Relaxed structures: Fm-3m LiI(100) on I4/mmm Sr4As2O(001)

5 cells of LiI(100) on 4 of Sr4As2O(001), with [031] along [010]; the film is strained by +2.5% and +2.5% in the plane and −1.4% along its normal. The learned potential PET-MAD placed the film on the substrate, for up to three pairs of terminations. DFT then relaxed up to 6 Å on each side of the interface, with the rest of the substrate held and the rest of the film rigid, and the same atoms of each slab alone.

The interface (24 As, 35 I, 35 Li, 12 O and 48 Sr atoms), relaxed in r2SCAN+rVV10:
154
Lattice="9.6777 0 0 0 9.6777 0 0 0 56" pbc="T T F"
Sr 0.001 0.007 6.587
Sr 4.84 0.007 6.587
Sr 0.001 4.846 6.587
Sr 4.84 4.846 6.587
As 2.416 2.415 7.12
As 7.254 2.415 7.12
As 2.416 7.254 7.12
As 7.254 7.254 7.12
O 0 4.838 9.191
O 4.838 4.838 9.191
O 0 9.676 9.191
O 4.838 9.676 9.191
Sr 2.418 0 9.317
Sr 7.257 0 9.317
Sr 4.836 2.42 9.32
Sr 9.675 2.42 9.32
Sr 2.418 4.838 9.317
Sr 7.257 4.838 9.317
Sr 4.836 7.259 9.32
Sr 9.675 7.259 9.32
As 2.419 2.419 11.576
As 7.258 2.419 11.576
As 2.419 7.258 11.576
As 7.258 7.258 11.576
Sr 0 0 12.185
Sr 4.839 0 12.185
Sr 0 4.839 12.185
Sr 4.839 4.839 12.185
Sr 2.419 2.419 14.688
Sr 7.258 2.419 14.688
Sr 2.419 7.258 14.688
Sr 7.258 7.258 14.688
As 0 0 15.297
As 4.839 0 15.297
As 0 4.839 15.297
As 4.839 4.839 15.297
Sr 2.419 0 17.512
Sr 7.258 0 17.512
Sr 0 2.419 17.512
O 2.419 2.419 17.512
Sr 4.839 2.419 17.512
O 7.258 2.419 17.512
Sr 2.419 4.839 17.512
Sr 7.258 4.839 17.512
Sr 0 7.258 17.512
O 2.419 7.258 17.512
Sr 4.839 7.258 17.512
O 7.258 7.258 17.512
As 0 0 19.727
As 4.839 0 19.727
As 0 4.839 19.727
As 4.839 4.839 19.727
Sr 2.419 2.419 20.337
Sr 7.258 2.419 20.337
Sr 2.419 7.258 20.337
Sr 7.258 7.258 20.337
Sr 0 0 22.839
Sr 4.839 0 22.839
Sr 0 4.839 22.839
Sr 4.839 4.839 22.839
As 2.419 2.419 23.448
As 7.258 2.419 23.448
As 2.419 7.258 23.448
As 7.258 7.258 23.448
Sr 7.268 0.006 25.643
Sr 4.832 2.43 25.634
O 4.838 4.837 25.647
Sr 4.846 7.245 25.631
Sr 2.412 9.669 25.639
O 4.84 9.676 25.628
Sr 0 2.417 25.724
Sr 2.423 4.834 25.736
Sr 7.252 4.838 25.719
Sr 0.001 7.253 25.747
O 0.001 9.675 25.784
O 9.675 4.833 25.946
As 2.455 2.36 27.845
As 7.189 2.403 27.841
As 2.498 7.279 27.843
As 7.22 7.314 27.842
Sr 4.837 9.672 28.288
Sr 0.009 0.011 28.526
Sr 4.849 4.835 28.572
Sr 9.645 4.783 28.566
Li 2.552 2.18 30.393
Li 6.987 2.282 30.398
Li 2.57 7.258 30.351
Li 7.227 7.462 30.365
I 9.55 2.028 31.352
I 2.866 4.697 31.413
I 6.849 4.979 31.382
I 0.142 7.716 31.405
I 4.918 0.252 31.46
Li 0.016 4.85 32.159
I 1.969 1.036 34.708
I 5.819 2.94 34.734
I 3.869 6.878 34.697
I 7.712 8.764 34.713
Li 4.839 0.074 34.789
Li 8.767 1.812 34.827
Li 3.092 3.991 34.819
I 0.001 4.894 34.779
Li 6.594 5.808 34.827
Li 0.908 7.988 34.822
I 4.842 0.063 37.67
Li 1.939 1.031 37.67
I 8.713 1.999 37.67
Li 5.81 2.966 37.67
I 2.907 3.934 37.67
Li 0.004 4.902 37.67
I 6.778 5.87 37.67
Li 3.875 6.838 37.67
I 0.971 7.805 37.67
Li 7.746 8.773 37.67
Li 4.842 0.063 40.613
I 1.939 1.031 40.613
Li 8.713 1.999 40.613
I 5.81 2.966 40.613
Li 2.907 3.934 40.613
I 0.004 4.902 40.613
Li 6.778 5.87 40.613
I 3.875 6.838 40.613
Li 0.971 7.805 40.613
I 7.746 8.773 40.613
I 4.842 0.063 43.556
Li 1.939 1.031 43.556
I 8.713 1.999 43.556
Li 5.81 2.966 43.556
I 2.907 3.934 43.556
Li 0.004 4.902 43.556
I 6.778 5.87 43.556
Li 3.875 6.838 43.556
I 0.971 7.805 43.556
Li 7.746 8.773 43.556
I 1.94 1.029 46.435
I 5.811 2.964 46.435
I 0.005 4.9 46.435
I 3.876 6.835 46.435
I 7.747 8.771 46.435
Li 4.862 0.075 46.55
Li 8.733 2.011 46.55
Li 2.926 3.946 46.55
Li 6.798 5.882 46.55
Li 0.991 7.817 46.55
Li 1.946 1.038 49.208
Li 5.817 2.974 49.208
Li 0.011 4.909 49.208
Li 3.882 6.845 49.208
Li 7.753 8.78 49.208
I 4.848 0.062 49.449
I 8.719 1.997 49.449
I 2.913 3.933 49.449
I 6.784 5.869 49.449
I 0.977 7.804 49.449

The strained slab of Fm-3m LiI(100) alone (35 I and 35 Li atoms), relaxed in r2SCAN+rVV10:
70
Lattice="9.6777 0 0 0 9.6777 0 0 0 30.72" pbc="T T F"
I 4.854 0.044 6.521
I 8.724 1.996 6.525
I 2.912 3.912 6.523
I 6.769 5.844 6.52
I 0.972 7.8 6.522
Li 1.9 1.086 6.777
Li 5.736 3.075 6.779
Li 9.616 5.002 6.779
Li 3.914 6.917 6.776
Li 7.783 8.932 6.775
Li 4.843 0.062 9.405
Li 8.736 2.007 9.438
Li 2.913 3.923 9.414
Li 6.777 5.868 9.426
Li 0.966 7.812 9.413
I 1.939 1.016 9.541
I 5.815 2.941 9.546
I 0.005 4.886 9.542
I 3.873 6.819 9.543
I 7.747 8.749 9.541
I 4.841 0.046 12.421
Li 1.937 1.014 12.421
I 8.712 1.982 12.421
Li 5.808 2.95 12.421
I 2.905 3.918 12.421
Li 0.002 4.885 12.421
I 6.776 5.853 12.421
Li 3.873 6.821 12.421
I 0.97 7.789 12.421
Li 7.744 8.756 12.421
Li 4.841 0.046 15.364
I 1.937 1.014 15.364
Li 8.712 1.982 15.364
I 5.808 2.95 15.364
Li 2.905 3.918 15.364
I 0.002 4.885 15.364
Li 6.776 5.853 15.364
I 3.873 6.821 15.364
Li 0.97 7.789 15.364
I 7.744 8.756 15.364
I 4.841 0.046 18.307
Li 1.937 1.014 18.307
I 8.712 1.982 18.307
Li 5.808 2.95 18.307
I 2.905 3.918 18.307
Li 0.002 4.885 18.307
I 6.776 5.853 18.307
Li 3.873 6.821 18.307
I 0.97 7.789 18.307
Li 7.744 8.756 18.307
I 1.938 1.012 21.185
I 5.81 2.947 21.185
I 0.003 4.883 21.185
I 3.874 6.819 21.185
I 7.745 8.754 21.185
Li 4.86 0.059 21.301
Li 8.731 1.994 21.301
Li 2.925 3.929 21.301
Li 6.796 5.865 21.301
Li 0.989 7.801 21.301
Li 1.944 1.021 23.959
Li 5.815 2.957 23.959
Li 0.009 4.893 23.959
Li 3.88 6.828 23.959
Li 7.751 8.764 23.959
I 4.846 0.045 24.2
I 8.718 1.981 24.2
I 2.911 3.916 24.2
I 6.782 5.852 24.2
I 0.975 7.787 24.2
